Relaxed structures from a DFT study of a free-standing (111) film of 5 cation layers cut from polar orthorhombic (Pca21) Hf0.5Zr0.5O2; polar axis c, Hf and Zr in alternate planes, 1×2 cell, with 3 × (OH⁻ added on the positive face and H⁺ added on the negative face) per 91 Å² cell

They can include metastable forms, forms that only their symmetry keeps from distorting, and reference structures, such as a clean host or a free molecule. Many lattices were held, and may come from another functional. Learned potentials proposed many of the starting structures, and made any amorphous part.

A film (6 H, 20 Hf, 83 O and 20 Zr atoms), relaxed in r2SCAN+rVV10:
129
Lattice="7.1419 0 0 7.0829 12.7104 0 0 0 29.8" pbc="T T F"
H 7.584 2.997 6.98
H 5.737 5.48 7.275
H 9.056 10.503 7.281
O 8.218 3.266 7.649
O 5.776 4.652 7.774
O 9.076 11.239 7.904
O 4.391 6.756 8.11
O 12.341 11.963 8.077
O 8.978 5.863 8.164
O 7.25 9.052 8.239
O 3.853 2.68 8.315
O 7.386 0.735 8.513
Zr 3.706 4.869 8.731
O 10.445 9.084 8.876
Zr 7.053 11.33 8.877
Zr 1.944 1.85 9.026
Hf 8.834 7.769 9.03
Zr 5.459 8.132 9.014
Hf 7.438 4.703 9.108
Hf 10.872 11.105 9.14
Hf 5.348 1.436 9.161
O 3.38 0.381 9.524
O 6.96 6.71 9.519
O 6.438 2.998 9.806
O 9.217 3.768 9.897
O 12.67 10.143 9.895
O 4.643 5.127 10.43
O 9.535 6.684 10.538
O 8.15 11.521 10.503
O 5.803 0.107 10.612
O 8 8.691 10.876
O 1.603 1.434 11.032
O 4.302 2.271 11.036
O 5.177 7.804 11.022
O 10.701 11.002 11.234
O 7.373 4.805 11.287
Zr 7.135 6.883 11.743
Zr 3.538 0.504 11.779
Zr 5.456 3.765 11.793
Hf 8.858 3.381 12.009
Hf 12.34 9.742 12.009
Zr 8.838 10.149 11.972
Hf 7.213 0.227 12.074
Hf 10.792 6.573 12.062
O 7 2.312 12.545
O 3.205 4.628 12.515
O 10.52 8.679 12.549
O 6.755 10.941 12.522
O 5.593 5.763 12.799
O 9.095 12.139 12.873
O 5.082 0.397 13.084
O 8.658 6.798 13.059
O 2.728 2.017 13.236
O 6.336 8.405 13.174
O 5.185 3.386 13.939
O 8.061 4.133 13.911
O 11.595 10.488 13.902
O 8.71 9.764 14.019
O 7.302 0.319 14.302
O 3.738 6.687 14.293
Zr 7.042 2.447 14.685
Zr 10.575 8.804 14.688
Hf 5.268 5.335 14.842
Zr 8.968 5.713 14.773
Zr 12.494 12.07 14.82
Hf 8.804 11.731 14.926
Hf 3.63 2.235 15.003
Hf 7.156 8.582 15.007
O 3.36 0.174 15.234
O 6.895 6.524 15.183
O 3.412 4.297 15.503
O 6.938 10.656 15.539
O 9.035 7.769 15.741
O 5.504 1.417 15.758
O 5.144 8.619 15.83
O 1.593 2.267 15.871
O 6.377 4.029 16.108
O 9.94 10.386 16.129
O 4.589 6.064 16.843
O 8.762 5.432 16.931
O 8.141 12.425 16.876
O 12.294 11.789 16.962
O 3.707 2.324 17.268
O 7.238 8.668 17.268
Zr 3.467 4.463 17.607
Zr 6.999 10.828 17.641
Zr 5.341 7.714 17.689
Zr 1.826 1.362 17.752
Hf 8.792 7.38 17.84
Hf 5.25 1.026 17.872
Hf 7.173 4.269 17.904
Hf 10.705 10.637 17.943
O 10.478 8.505 18.034
O 6.93 2.179 18.063
O 6.94 6.312 18.449
O 10.503 12.657 18.514
O 9.023 3.45 18.639
O 12.548 9.788 18.642
O 5.199 4.222 18.783
O 8.727 10.517 18.775
O 9.981 6.046 19.063
O 13.558 12.419 19.057
O 4.579 1.777 19.826
O 5.15 7.462 19.836
O 1.621 1.135 19.869
O 8.135 8.068 19.861
O 7.311 4.423 20.264
O 10.801 10.686 20.262
Zr 6.956 6.476 20.573
Zr 3.488 0.107 20.711
Hf 8.757 2.977 20.68
Zr 5.343 3.467 20.654
Hf 12.296 9.342 20.676
Zr 8.86 9.843 20.676
Hf 10.672 6.339 20.868
Hf 14.129 12.705 20.921
O 3.288 4.15 21.03
O 6.832 10.446 20.964
O 6.909 2.15 21.385
O 5.316 5.529 21.517
O 10.481 8.407 21.455
O 8.828 11.831 21.494
O 12.278 12.564 21.7
O 8.755 6.242 21.882
O 2.714 1.703 22.053
O 6.369 8.064 22.053
H 8.719 7.002 22.476
H 3.199 2.012 22.82
H 5.899 7.629 22.771

A film (6 H, 20 Hf, 83 O and 20 Zr atoms), relaxed in r2SCAN+rVV10:
129
Lattice="7.1419 0 0 7.0829 12.7104 0 0 0 29.8" pbc="T T F"
H 7.574 2.99 6.99
H 5.728 5.472 7.275
H 9.054 10.497 7.296
O 8.21 3.261 7.657
O 5.765 4.648 7.783
O 9.074 11.234 7.919
O 4.387 6.758 8.121
O 12.34 11.956 8.088
O 8.959 5.861 8.159
O 3.848 2.678 8.329
O 7.246 9.05 8.253
O 7.386 0.728 8.523
Zr 3.695 4.883 8.749
O 10.449 9.083 8.879
Zr 7.052 11.328 8.891
Zr 1.943 1.851 9.032
Hf 8.838 7.762 9.036
Zr 5.458 8.132 9.027
Hf 7.426 4.7 9.115
Hf 5.344 1.434 9.17
Hf 10.872 11.099 9.152
O 3.376 0.374 9.533
O 6.964 6.71 9.539
O 6.443 2.989 9.815
O 9.212 3.769 9.903
O 12.672 10.138 9.913
O 4.674 5.121 10.429
O 9.592 6.663 10.507
O 8.147 11.512 10.521
O 5.802 0.099 10.62
O 8.027 8.669 10.89
O 1.604 1.43 11.041
O 4.306 2.26 11.04
O 5.18 7.805 11.037
O 10.699 10.993 11.249
O 7.374 4.8 11.298
Zr 3.535 0.498 11.784
Zr 5.451 3.761 11.797
Zr 7.127 6.874 11.758
Hf 8.861 3.379 12.013
Hf 12.337 9.737 12.026
Zr 8.84 10.138 11.991
Hf 7.213 0.219 12.08
Hf 10.796 6.566 12.073
O 3.227 4.608 12.501
O 6.754 10.935 12.539
O 6.999 2.307 12.551
O 10.526 8.669 12.572
O 5.592 5.762 12.812
O 9.096 12.133 12.885
O 8.677 6.769 13.043
O 5.079 0.39 13.094
O 2.737 2.012 13.239
O 6.344 8.401 13.19
O 5.188 3.385 13.949
O 8.077 4.126 13.915
O 11.595 10.482 13.923
O 8.713 9.757 14.037
O 7.302 0.317 14.309
O 3.737 6.677 14.313
Zr 7.038 2.45 14.682
Zr 10.584 8.793 14.716
Zr 8.968 5.713 14.788
Zr 12.494 12.067 14.828
Hf 5.274 5.333 14.86
Hf 8.801 11.726 14.931
Hf 3.638 2.236 15.002
Hf 7.15 8.576 15.031
O 6.909 6.516 15.176
O 3.355 0.173 15.251
O 3.415 4.295 15.516
O 6.934 10.652 15.547
O 5.505 1.413 15.761
O 9.036 7.768 15.761
O 1.603 2.265 15.856
O 5.142 8.606 15.866
O 6.39 4.023 16.114
O 9.937 10.39 16.147
O 8.76 5.432 16.941
O 4.622 6.058 16.86
O 8.117 12.425 16.881
O 12.301 11.79 16.982
O 3.711 2.319 17.282
O 7.237 8.664 17.28
Zr 3.47 4.475 17.62
Zr 7.001 10.812 17.645
Zr 1.815 1.375 17.704
Zr 5.357 7.693 17.762
Hf 5.258 1.028 17.869
Hf 7.169 4.282 17.924
Hf 8.789 7.372 17.876
Hf 10.711 10.626 17.948
O 6.942 2.158 18.054
O 10.473 8.523 18.068
O 6.963 6.3 18.502
O 10.474 12.669 18.483
O 9.019 3.442 18.639
O 12.559 9.795 18.662
O 5.186 4.157 18.766
O 8.735 10.557 18.805
O 10.015 6.052 19.06
O 13.545 12.4 19.099
O 8.101 8.132 19.838
O 1.616 1.125 19.863
O 4.624 1.683 19.887
O 5.153 7.466 19.874
O 7.265 4.36 20.233
O 10.843 10.774 20.307
Zr 3.397 0.138 20.611
Hf 8.749 3.01 20.675
Zr 5.348 3.488 20.663
Zr 7.032 6.457 20.713
Hf 12.288 9.31 20.687
Zr 8.868 9.82 20.683
Hf 7.122 0.03 20.905
Hf 10.592 6.328 20.928
O 3.303 4.083 21.012
O 6.785 10.499 21.116
O 6.92 2.106 21.404
O 10.442 8.495 21.398
O 5.299 5.465 21.502
O 8.826 11.861 21.493
O 8.739 6.197 21.707
O 12.278 12.639 21.912
O 2.682 1.683 22.042
O 6.235 8.034 22.069
H 12.236 11.903 22.531
H 3.239 2.042 22.736
H 6.745 8.367 22.81

A film (6 H, 20 Hf, 83 O and 20 Zr atoms), relaxed in r2SCAN+rVV10:
129
Lattice="7.1419 0 0 7.0829 12.7104 0 0 0 29.9" pbc="T T F"
H 12.078 10.021 6.991
H 9.266 10.295 7.324
H 5.536 4.117 7.388
O 11.59 9.577 7.691
O 9.218 11.069 7.897
O 5.546 4.889 7.966
O 8.807 5.612 8.167
O 12.445 12.147 8.184
O 0.673 0.485 8.309
O 3.739 2.683 8.323
O 7.363 9.038 8.363
O 10.932 7.044 8.625
Zr 3.533 4.95 8.936
Zr 7.202 11.3 8.883
O 6.887 2.775 8.974
Hf 5.355 1.365 9.083
Zr 1.932 1.785 9.105
Zr 5.453 8.222 9.095
Hf 7.329 4.761 9.225
Hf 8.878 7.767 9.233
Hf 10.911 11.054 9.191
O 3.431 0.36 9.613
O 6.898 6.745 9.593
O 10.03 9.288 9.877
O 9.142 3.772 9.975
O 12.737 10.129 9.984
O 6.103 0.216 10.527
O 8.29 11.481 10.513
O 4.598 5.137 10.585
O 9.301 6.461 10.716
O 4.549 2.267 10.955
O 1.648 1.453 11.11
O 5.146 7.782 11.113
O 7.844 8.629 11.095
O 7.164 4.64 11.322
O 10.905 11.146 11.378
Zr 3.582 0.509 11.829
Zr 7.081 6.86 11.849
Zr 8.991 10.104 11.886
Zr 5.304 3.773 12.049
Hf 0.125 0.198 12.147
Hf 8.796 3.383 12.095
Hf 10.752 6.573 12.144
Hf 12.402 9.731 12.079
O 6.994 2.303 12.642
O 3.212 4.579 12.604
O 10.541 8.659 12.628
O 6.792 10.946 12.555
O 5.557 5.776 12.948
O 9.133 12.123 12.901
O 5.155 0.386 13.088
O 8.614 6.758 13.178
O 2.821 2.048 13.253
O 6.283 8.368 13.308
O 8.057 4.123 13.992
O 8.735 9.743 14.032
O 11.627 10.478 13.988
O 5.176 3.399 14.099
O 0.193 0.316 14.389
O 10.846 6.67 14.374
Zr 7.045 2.435 14.786
Zr 10.585 8.803 14.755
Zr 8.954 5.711 14.894
Hf 8.819 11.69 14.943
Zr 12.51 12.067 14.863
Hf 5.262 5.369 14.992
Hf 3.612 2.223 15.102
Hf 7.181 8.591 15.072
O 3.377 0.161 15.244
O 6.896 6.529 15.327
O 3.399 4.295 15.616
O 6.958 10.652 15.593
O 5.495 1.413 15.828
O 9.05 7.768 15.834
O 1.606 2.247 15.936
O 5.146 8.619 15.926
O 6.396 4.032 16.21
O 9.941 10.379 16.193
O 8.174 12.41 16.938
O 8.763 5.432 17.043
O 4.573 6.071 16.95
O 12.304 11.787 17.02
O 7.254 8.681 17.35
O 3.7 2.306 17.356
Zr 3.462 4.457 17.714
Zr 7.014 10.831 17.7
Zr 1.82 1.34 17.84
Zr 5.359 7.73 17.772
Hf 5.253 1.015 17.949
Hf 8.798 7.388 17.93
Hf 7.179 4.27 18.009
Hf 10.71 10.632 18.007
O 6.937 2.168 18.13
O 10.483 8.51 18.13
O 6.94 6.316 18.539
O 10.513 12.649 18.593
O 9.022 3.44 18.731
O 12.559 9.793 18.719
O 5.203 4.213 18.874
O 8.734 10.52 18.852
O 13.573 12.417 19.127
O 9.978 6.045 19.162
O 4.591 1.769 19.909
O 5.154 7.464 19.923
O 8.134 8.072 19.948
O 1.627 1.129 19.954
O 10.808 10.687 20.34
O 7.314 4.42 20.355
Zr 5.344 3.461 20.747
Zr 6.958 6.478 20.662
Zr 3.497 0.1 20.793
Hf 8.762 2.971 20.771
Hf 12.302 9.346 20.755
Zr 8.869 9.844 20.752
Hf 3.536 6.345 20.96
O 6.838 10.449 21.044
Hf 14.136 12.694 20.999
O 3.292 4.144 21.12
O 6.914 2.145 21.472
O 10.486 8.411 21.539
O 5.32 5.528 21.605
O 8.836 11.828 21.578
O 12.287 12.556 21.781
O 8.758 6.245 21.971
O 2.723 1.696 22.138
O 6.372 8.068 22.138
H 8.72 7.004 22.567
H 3.204 2.001 22.909
H 5.901 7.64 22.86
